Relaxed structures from a DFT study of interstitial H near the interface of Al2SiO5 on GaN(0001)

They can include metastable forms and reference structures, such as a clean host or a free molecule. Learned potentials proposed many of the starting structures, and made any amorphous part.

A periodic cell (Al60Ga150H9N150O152Si30, charge +1), relaxed in HSE06:
551
Lattice="11.037 11.47 0 -11.92 11.47 0 0.5053 -0.5656 23.5528" pbc="T T T"
N 0.485 1.653 0.038
N -3.409 5.59 0.044
N 7.231 8.601 0.048
N -10.484 10.136 0.044
N 0.988 10.137 0.048
N 9.399 10.842 0.035
N -8.33 12.393 0.035
N 3.134 12.392 0.033
N 2.689 3.965 0.086
N -1.199 7.85 0.067
N -4.247 8.615 0.054
N -2.102 10.873 0.082
N 0.021 13.133 0.065
N 2.242 15.432 0.088
N -3.851 17.021 0.082
N -1.638 19.31 0.071
Ga 7.987 12.101 0.371
Ga 7.051 15.274 0.434
Ga 3.631 7.531 0.532
Ga -3.464 12.198 0.498
Ga -6.534 12.965 0.499
Ga 4.926 12.959 0.487
Ga -4.351 15.2 0.546
Ga 3.189 19.009 0.536
Ga -0.714 3.031 0.559
Ga 1.421 5.308 0.618
Ga -1.605 6.015 0.601
Ga -4.798 6.847 0.628
Ga -5.635 9.843 0.565
Ga 5.832 9.812 0.562
Ga -8.661 10.555 0.594
Ga 2.808 10.553 0.594
Ga -1.241 14.473 0.646
Ga -7.414 15.984 0.579
Ga 4.04 15.993 0.581
Ga 0.968 16.769 0.631
Ga -2.051 17.47 0.617
Ga -5.232 18.287 0.626
Ga 0.582 8.334 0.657
Ga -2.546 9.087 0.725
Ga -11.808 11.375 0.71
Ga -0.338 11.381 0.721
Ga -9.661 13.662 0.69
Ga 1.791 13.662 0.693
Ga 0.142 19.8 0.66
Ga -2.986 20.533 0.722
N -3.926 3.775 2.439
N 8.008 12.101 2.392
N -0.789 2.98 2.546
N -7.866 7.563 2.535
N 3.609 7.558 2.53
N -5.636 9.883 2.531
N 5.84 9.877 2.527
N -3.453 12.159 2.481
N -6.529 12.917 2.481
N 4.955 12.915 2.471
Ga 8.437 13.929 2.457
N -4.326 15.209 2.515
N 1.413 5.289 2.576
N -1.658 6.033 2.561
N -4.759 6.81 2.583
N 0.558 8.33 2.589
N -2.535 9.099 2.641
N -8.727 10.62 2.556
N 2.754 10.616 2.555
N -11.833 11.383 2.628
N -0.349 11.378 2.637
N -9.641 13.662 2.615
N 1.848 13.662 2.616
N -1.234 14.45 2.593
N -7.417 15.967 2.551
N 4.062 15.968 2.552
N 0.981 16.767 2.583
N -2.099 17.51 2.573
N -5.203 18.278 2.582
N 0.116 19.806 2.592
N -2.978 20.57 2.636
Ga 2.746 3.998 3.194
Ga -0.346 4.771 3.216
Ga -3.434 5.536 3.177
Ga -6.54 6.291 3.171
Ga 4.941 6.286 3.17
Ga 1.879 7.059 3.23
Ga -1.208 7.818 3.23
Ga -4.327 8.598 3.206
Ga 7.151 8.588 3.205
Ga -7.402 9.341 3.178
Ga 4.071 9.334 3.177
Ga -10.476 10.115 3.237
Ga 0.999 10.114 3.236
Ga -2.132 10.899 3.226
Ga 9.353 10.889 3.22
Ga -5.208 11.659 3.171
Ga 6.258 11.65 3.162
Ga -8.278 12.395 3.198
Ga 3.195 12.393 3.196
Ga -3.013 13.938 3.174
Ga -6.09 14.699 3.163
Ga 5.374 14.695 3.157
Ga 2.301 15.468 3.196
Ga -0.781 16.236 3.215
Ga -3.879 16.993 3.182
Ga 1.44 18.533 3.234
Ga -1.648 19.283 3.232
Ga 0.522 1.694 3.254
Ga 0.082 13.171 3.25
H -2.381 2.498 4.391
N -3.43 5.52 5.133
N -6.531 6.29 5.13
N 4.946 6.291 5.129
N -7.408 9.352 5.142
N 4.072 9.352 5.139
N -5.2 11.653 5.131
N 6.29 11.658 5.124
N -2.997 13.934 5.13
N -6.088 14.701 5.121
N 5.402 14.702 5.115
N -3.873 16.996 5.139
N 0.536 1.701 5.198
N 2.742 3.99 5.153
N -0.333 4.754 5.161
N 1.869 7.064 5.175
N -1.211 7.824 5.176
N -4.322 8.595 5.157
N 7.157 8.596 5.156
N -10.494 10.127 5.184
N 0.989 10.121 5.182
N -2.114 10.89 5.17
N 9.363 10.897 5.164
N -8.288 12.401 5.155
N 3.196 12.403 5.153
N 0.098 13.166 5.194
N 2.303 15.459 5.153
N -0.776 16.23 5.159
N 1.427 18.535 5.178
N -1.652 19.301 5.177
N -2.528 2.473 5.386
Ga 0.096 -0.088 5.84
Ga 2.323 2.209 5.814
Ga -3.916 3.778 5.816
Ga 4.512 4.511 5.771
Ga 1.441 5.279 5.797
Ga -1.66 6.037 5.784
Ga -4.773 6.807 5.767
Ga 6.707 6.799 5.766
Ga -7.836 7.569 5.796
Ga 3.645 7.568 5.795
Ga 0.556 8.343 5.826
Ga -2.554 9.1 5.794
Ga 8.926 9.093 5.795
Ga -5.651 9.869 5.789
Ga 5.826 9.863 5.787
Ga -8.722 10.619 5.821
Ga 2.755 10.62 5.818
Ga -0.347 11.381 5.828
Ga 8.032 12.106 5.85
Ga -3.438 12.161 5.793
Ga -6.525 12.926 5.778
Ga 4.953 12.926 5.781
Ga 1.869 13.679 5.809
Ga -1.234 14.448 5.785
Ga -4.323 15.207 5.765
Ga 4.064 15.983 5.771
Ga 0.989 16.743 5.793
Ga -2.103 17.506 5.776
Ga 0.115 19.813 5.827
Ga -0.709 3.003 5.886
N -3.882 3.74 7.75
N 4.502 4.513 7.724
N 1.436 5.277 7.743
N -1.647 6.035 7.723
N -4.772 6.797 7.716
N 6.704 6.8 7.715
N -7.832 7.564 7.74
N 3.646 7.565 7.739
N -2.549 9.094 7.746
N 8.931 9.098 7.747
N -5.654 9.87 7.741
N 5.826 9.873 7.739
N -3.424 12.159 7.741
N -6.537 12.934 7.725
N 4.944 12.935 7.726
N -1.224 14.448 7.734
N -4.32 15.205 7.717
N 4.063 15.981 7.722
N 0.994 16.746 7.739
N -2.09 17.511 7.717
N 0.086 -0.091 7.801
N 2.307 2.204 7.782
N -0.762 2.984 7.801
N 0.567 8.358 7.776
N -8.732 10.617 7.784
N 2.749 10.617 7.78
N -0.353 11.376 7.79
N 8.054 12.152 7.777
N 1.865 13.675 7.776
N 0.126 19.831 7.778
Ga -3.426 5.543 8.326
Ga -5.203 11.668 8.344
Ga -3.869 17.005 8.305
Ga 0.539 1.69 8.425
Ga -2.541 2.477 8.399
Ga 2.754 4.007 8.397
Ga -0.318 4.777 8.389
Ga -6.534 6.282 8.4
Ga 4.945 6.282 8.399
Ga 1.891 7.061 8.389
Ga -1.205 7.827 8.362
Ga -4.326 8.583 8.359
Ga 7.153 8.581 8.359
Ga -7.409 9.329 8.427
Ga 4.069 9.328 8.425
Ga -2.13 10.87 8.42
Ga 9.354 10.862 8.446
Ga 6.266 11.664 8.363
Ga -8.275 12.393 8.412
Ga 3.198 12.394 8.407
Ga 0.081 13.169 8.389
Ga -2.985 13.946 8.371
Ga -6.097 14.72 8.361
Ga 5.373 14.719 8.379
Ga 2.309 15.477 8.389
Ga -0.769 16.231 8.353
Ga 1.448 18.529 8.386
Ga -1.646 19.294 8.362
Ga -10.487 10.137 8.475
Ga 0.989 10.14 8.467
N -3.402 5.55 10.245
N -3.846 17.018 10.23
N -0.31 4.762 10.329
N 1.895 7.055 10.319
N -1.172 7.813 10.296
N -4.337 8.568 10.297
N 7.141 8.57 10.297
N -5.208 11.697 10.267
N 6.266 11.698 10.28
N -2.97 13.963 10.331
N -6.105 14.737 10.308
N 5.372 14.737 10.32
N -0.753 16.226 10.302
N 1.453 18.525 10.317
N -1.613 19.284 10.298
N 0.509 1.691 10.379
N -2.528 2.493 10.351
N 2.74 4.007 10.365
N -6.538 6.258 10.357
N 4.939 6.259 10.357
N -7.41 9.3 10.38
N 4.069 9.298 10.376
N -2.169 10.86 10.398
N 9.311 10.857 10.418
N -8.278 12.388 10.379
N 3.198 12.388 10.375
N 0.062 13.165 10.351
N 2.298 15.477 10.357
N -10.5 10.173 10.486
N 0.977 10.173 10.477
Ga -2.089 17.51 10.847
Ga 2.295 2.206 10.897
Ga -3.882 3.797 10.866
Ga -1.648 6.047 10.867
Ga -4.761 6.78 10.894
Ga 6.719 6.777 10.886
Ga 0.581 8.326 10.938
Ga -5.634 9.885 10.895
Ga 5.841 9.881 10.901
Ga -6.513 12.939 10.937
Ga 4.958 12.938 10.946
Ga 1.845 13.677 10.882
Ga -4.32 15.265 10.851
Ga 0.141 19.793 10.942
Ga -0.775 3.009 10.991
Ga 4.501 4.508 11.044
Ga 1.435 5.305 10.971
Ga -2.57 9.021 10.994
Ga 8.907 9.014 11.004
Ga -0.434 11.41 11.041
Ga -3.479 12.187 10.956
Ga 7.995 12.184 10.972
Ga -1.219 14.478 10.972
Ga 4.054 15.979 11.047
Ga 0.989 16.772 10.954
Ga -7.842 7.521 11.106
Ga 3.636 7.521 11.109
Ga -8.663 10.596 11.114
Ga 2.812 10.593 11.104
Ga 11.047 11.406 11.062
H -2.455 8.656 12.479
H -2.911 20.109 12.486
O -5.468 10.336 12.607
O 6.009 10.334 12.612
O -3.907 3.83 12.712
O -1.687 5.673 12.707
O -4.63 6.404 12.677
O 0.949 8.188 12.745
O 1.791 13.564 12.741
O -4.343 15.301 12.7
O -2.125 17.143 12.691
O -5.069 17.879 12.673
O 0.523 19.666 12.749
O 2.242 2.087 12.757
O -3.571 12.554 12.825
O 7.901 12.559 12.837
O -6.458 13.293 12.798
O 5.011 13.294 12.803
O -0.391 0.384 12.909
O -0.367 3.162 12.892
O 4.162 4.162 12.916
O 1.18 5.456 12.868
O 3.558 7.07 12.884
O -8.186 10.482 12.885
O 3.291 10.453 12.871
O -0.832 11.851 12.893
O -0.813 14.633 12.876
O 3.712 15.633 12.916
O 0.739 16.93 12.854
O 3.12 18.543 12.882
Al -4.8 13.734 13.412
Al 6.666 13.734 13.421
Al 0.621 1.782 13.524
Al -0.344 4.836 13.5
Al -3.283 5.426 13.515
Al 0.173 13.253 13.51
Al -0.782 16.306 13.484
Al -3.721 16.903 13.5
Al -8.046 13.71 13.603
Al 3.418 13.714 13.602
Al 2.159 6.643 13.796
Al 1.712 18.123 13.784
Al -2.413 11.654 13.876
Al 9.064 11.667 13.889
O -3.33 10.089 14.002
O 8.149 10.102 14.005
Si -5.016 10.072 14.09
Si 6.464 10.079 14.096
Si 0.554 8.815 14.176
Si 0.118 20.293 14.181
Al -5.121 7.039 14.277
Al 6.367 7.047 14.277
Si 4.286 4.765 14.445
O 1.334 10.198 14.44
Si -8.606 10.811 14.388
Si 2.864 10.802 14.367
Si 3.835 16.235 14.446
O -0.98 8.869 14.479
O -10.132 10.199 14.46
O -1.419 20.359 14.466
O -3.349 7.029 14.617
O -5.524 8.645 14.618
O 5.963 8.651 14.627
O 3.008 12.368 14.639
O -3.781 18.51 14.609
O -8.452 12.38 14.671
O 5.562 5.609 14.834
Al -2.641 8.628 14.844
Al 8.843 8.64 14.84
O 5.118 17.069 14.836
O -2.699 4.476 14.883
O -3.15 15.959 14.873
O 2.953 5.495 15.101
O 1.167 7.538 15.07
O -4.778 13.865 15.085
O 6.671 13.881 15.091
O -7.804 14.72 15.132
O 3.648 14.723 15.134
O 2.511 16.984 15.1
O 0.718 19.007 15.068
O 0.792 1.722 15.194
O -5.428 11.175 15.16
O 6.048 11.189 15.159
O 0.342 13.201 15.182
O -0.284 5.262 15.275
O -0.719 16.726 15.259
O -2.186 12.218 15.455
O 9.276 12.251 15.462
O -7.914 10.288 15.841
O 3.558 10.288 15.823
Si -1.707 4.77 16.045
Si -2.143 16.235 16.026
Al 0.112 6.768 16.426
O -2.865 9.226 16.413
O 8.625 9.246 16.408
Al -0.335 18.237 16.426
Al 1.099 0.881 16.603
Al -6.288 11.074 16.647
Al 5.168 11.102 16.633
Al 0.639 12.313 16.567
Si -5.211 13.901 16.579
Si 6.239 13.913 16.585
Al -8.213 13.837 16.722
Al 3.198 13.878 16.745
O -6.568 12.97 16.838
O 4.875 12.994 16.842
O -1.377 3.403 16.906
O -10.69 10.627 16.902
O 0.781 10.596 16.877
O -1.806 14.851 16.854
O 1.72 3.532 17
Al 2.762 5.021 16.967
O -1.784 6.125 16.968
Al -2.409 12.817 17.003
Al 9.054 12.826 17.016
O 1.329 14.988 16.971
Al 2.334 16.519 16.964
O -2.211 17.59 16.955
O -5.316 15.346 17.228
O 6.165 15.359 17.239
O -9.192 12.474 17.316
O 2.261 12.461 17.296
O 1.467 6.191 17.416
O -0.307 8.167 17.383
Al 2.66 10.644 17.369
Al -8.808 10.651 17.391
O 1.025 17.662 17.417
O -0.743 19.65 17.37
O -4.112 13.086 17.539
O 7.345 13.091 17.541
O 4.003 3.857 17.732
O 3.893 6.584 17.689
O 6.714 6.764 17.747
Al -0.208 14.72 17.7
O 3.565 15.362 17.745
O 3.45 18.088 17.706
Al 0.214 3.266 17.758
O -4.771 6.778 17.757
Si -3.324 9.697 17.828
Si 8.149 9.697 17.824
O -4.935 10.129 17.767
O 6.539 10.127 17.763
O -0.175 1.406 17.903
O -0.611 12.864 17.873
Si 0.409 9.432 17.961
Si -0.037 20.915 17.962
Al -3.047 6.739 18.229
O -9.447 9.065 18.189
O 2.038 9.057 18.174
O -7.252 10.799 18.209
O 4.214 10.799 18.191
O -2.538 11.181 18.224
O 8.926 11.192 18.229
Al -3.482 18.199 18.223
Al 2.426 7.325 18.439
Si -6.162 6.899 18.538
Si 5.317 6.873 18.518
Al 1.968 18.802 18.451
Al -6.371 15.532 18.593
Al 5.11 15.555 18.599
O -3.026 8.444 18.82
O 8.451 8.44 18.808
Al 5.426 10.029 19.188
Al -6.027 10.061 19.221
O -0.212 10.203 19.201
Al -1.159 11.618 19.247
O -0.6 15.564 19.165
O -0.679 21.667 19.205
O -0.159 4.094 19.251
O -2.65 5.315 19.283
O -6.506 8.304 19.294
O 4.953 8.281 19.259
Al 10.306 11.618 19.251
O -3.078 16.782 19.271
Al -4.377 13.195 19.395
Al 7.094 13.196 19.39
O -2.321 2.544 19.484
O -2.757 14.015 19.477
O 5.37 5.564 19.55
O -5.725 14.276 19.646
O 5.754 14.286 19.648
O 4.93 17.052 19.561
Si -1.739 4.093 19.695
Si -2.152 15.56 19.665
O 2.07 6.965 20.043
O -4.82 11.544 19.972
O 6.647 11.556 19.971
O 1.625 18.434 20.055
O -0.8 0.899 20.915
O -1.234 12.367 20.899
O 5.333 10.003 21.046
O -6.128 10.023 21.085
O 1.418 2.566 21.299
O -1.389 3.818 21.326
O 2.316 4.729 21.299
O -2.096 7.301 21.317
O 6.343 7.487 21.35
O 8.02 9.839 21.343
O -10.173 11.085 21.295
O 1.307 11.1 21.317
O 0.965 14.039 21.32
O -1.794 15.291 21.295
O 1.875 16.197 21.317
O -2.531 18.775 21.314
O -5.129 7.487 21.363
O -8.552 9.034 21.375
O 2.914 9.027 21.378
O -3.444 9.849 21.355
O -4.263 13.439 21.351
O 7.213 13.45 21.364
O -7.316 14.096 21.42
O 4.141 14.08 21.394
Al -2.053 2.141 21.532
Al 0.459 4.244 21.508
Al -5.824 5.872 21.513
Al 5.66 5.864 21.504
O 0.287 6.042 21.465
Si 2.406 6.36 21.489
O 4.043 6.67 21.505
Al -6.87 8.433 21.529
Al 4.596 8.424 21.529
O 0.22 8.659 21.463
Si -4.725 10.799 21.483
Si 6.73 10.779 21.45
Al -2.486 13.615 21.525
Si -5.683 14.402 21.513
Si 5.768 14.399 21.489
O -5.228 15.944 21.505
O 6.231 15.939 21.511
O -0.148 17.5 21.482
Si 1.965 17.826 21.499
O 3.601 18.147 21.514
O -0.213 20.117 21.467
Al 0.016 15.703 21.584
Al 0.846 0.983 21.734
Al -3.556 8.137 21.707
Al 7.92 8.124 21.7
Al 3.045 3.214 21.792
Si -9.957 9.584 21.821
Si 1.513 9.593 21.826
Al 0.384 12.46 21.762
Al 2.592 14.676 21.796
Si -0.609 7.325 21.863
Si -1.046 18.783 21.868
H -2.926 5.08 22.579
H -1.593 10.23 22.618
H 9.955 10.16 22.577
H -7.875 11.831 22.569
H 3.58 11.828 22.568
H -3.383 16.467 22.616
N 6.705 11.113 23.221
N -4.744 11.129 23.257
N 2.309 6.526 23.367
N -2.457 13.403 23.427
N -5.61 14.16 23.421
N 5.826 14.155 23.396
N 1.868 17.993 23.376
N -2.03 1.927 23.488
N 0.219 4.195 23.479
N -6.011 5.717 23.54
N 5.468 5.714 23.532
N -6.851 8.74 23.5
N 4.619 8.736 23.494
N -0.234 15.641 23.523
